Relaxed point defects in HoMoO4Cl (C2/m)

Each is one defect in a periodic cell, named by the atoms that it adds and removes. Nearby atoms may have rearranged, and its site needn't be the most stable one. Unless it was free, the lattice is the bulk crystal's, which may come from another functional.

F in place of one O atom (Cl8FHo8Mo8O31, charge +1), loosely relaxed in r2SCAN:
56
Lattice="2.0352 -7.1899 -6.4881 2.0352 7.1899 -6.4881 10.1884 0 0.0124" pbc="T T T"
Ho 6.239 -0.106 -12.219
O 8.397 -0.037 -11.689
Cl 3.745 1.061 -11.37
Mo 10.081 0.032 -11.212
O 6.155 -0.133 -9.968
O 4.962 3.499 -9.6
O 4.953 -3.703 -9.509
O 10.195 0.081 -9.488
Mo 11.368 -3.601 -8.197
Mo 6.282 -0.076 -8.23
Mo 11.361 3.602 -8.23
Cl 7.679 -3.593 -8.077
Cl 2.622 -0.14 -8.043
Cl 7.661 3.588 -8.048
O 7.967 -0.04 -7.779
O 2.87 3.586 -7.795
O 5.442 -5.897 -7.551
O 5.417 1.325 -7.563
O 10.419 -4.935 -7.507
O 2.809 -3.757 -7.52
O 10.473 -2.222 -7.505
O 10.49 2.229 -7.497
O 10.471 4.973 -7.485
O 5.383 -1.414 -7.433
O 5.368 5.755 -7.432
Ho 5.123 -3.639 -7.244
Ho 10.185 0.016 -7.188
Ho 5.073 3.516 -7.206
Ho 9.083 -3.522 -5.785
Ho 4.056 -0.104 -5.759
Ho 9.163 3.635 -5.785
O 8.849 -5.776 -5.507
F 4.168 -4.984 -5.516
O 8.859 -1.303 -5.482
O 8.822 1.422 -5.501
O 3.806 2.179 -5.529
O 3.696 -2.402 -5.44
O 3.669 4.943 -5.418
O 9.043 5.9 -5.428
O 6.275 0.045 -5.201
O 11.375 3.545 -5.247
O 11.265 -3.238 -5.097
Cl 6.567 -3.457 -4.972
Cl 6.57 3.707 -4.958
Cl 11.653 0.09 -4.933
Mo 2.698 -3.727 -4.805
Mo 2.857 3.502 -4.76
Mo 7.964 0.056 -4.745
O 9.17 -3.609 -3.468
O 4.09 -0.172 -3.485
O 9.319 3.606 -3.444
O 8.117 0.072 -3.008
Mo 4.24 -0.113 -1.758
Cl 0.539 -0.109 -1.373
O 5.933 -0.097 -1.305
Ho 8.092 0.021 -0.769

F in place of one O atom (Cl8FHo8Mo8O31, charge -1), loosely relaxed in r2SCAN:
56
Lattice="2.0352 -7.1899 -6.4881 2.0352 7.1899 -6.4881 10.1884 0 0.0124" pbc="T T T"
Ho 6.136 -0.046 -12.248
O 8.336 0.021 -11.671
Cl 13.718 -0.029 -11.441
Mo 10.03 -0.01 -11.222
O 6.171 0.101 -9.994
O 5.047 -3.546 -9.5
O 10.164 -0.01 -9.489
O 5.049 3.944 -9.387
Mo 6.291 0.078 -8.25
Mo 11.354 -3.614 -8.233
Mo 11.366 3.568 -8.203
Cl 7.708 -3.493 -8.021
Cl 2.605 0.054 -8.007
Cl 7.718 3.685 -7.994
O 2.86 -3.657 -7.853
O 7.984 0.053 -7.782
O 2.863 3.528 -7.738
O 5.457 -5.771 -7.548
O 10.454 -4.977 -7.486
O 10.514 -2.216 -7.509
O 5.397 -1.298 -7.534
O 5.434 1.456 -7.531
O 10.453 2.217 -7.46
O 10.533 4.964 -7.461
O 5.394 5.886 -7.375
Ho 5.061 -3.511 -7.201
Ho 10.169 -0.012 -7.192
Ho 5.07 3.651 -7.184
Ho 9.166 -3.619 -5.766
Ho 9.18 3.57 -5.75
F 3.862 -4.936 -5.672
Ho 4.068 -0.176 -5.737
O 3.882 -2.355 -5.615
O 8.898 -5.848 -5.476
O 8.827 -1.391 -5.505
O 8.865 1.346 -5.469
O 3.78 4.927 -5.51
O 8.855 5.801 -5.481
O 3.724 2.152 -5.426
O 11.315 -3.568 -5.235
O 6.276 -0.003 -5.203
O 11.37 3.561 -5.172
Cl 6.58 -3.716 -4.941
Cl 11.631 -0.099 -4.937
Cl 6.551 3.549 -4.936
Mo 7.969 -0.021 -4.742
Mo 2.882 3.558 -4.742
Mo 2.755 -3.536 -4.596
O 4.113 -0.09 -3.453
O 9.165 3.566 -3.481
O 9.209 -3.629 -3.45
O 8.105 -0.034 -3.004
Mo 4.259 0.007 -1.724
Cl 0.589 0.036 -1.529
O 5.955 0.017 -1.272
Ho 8.148 -0.005 -0.714
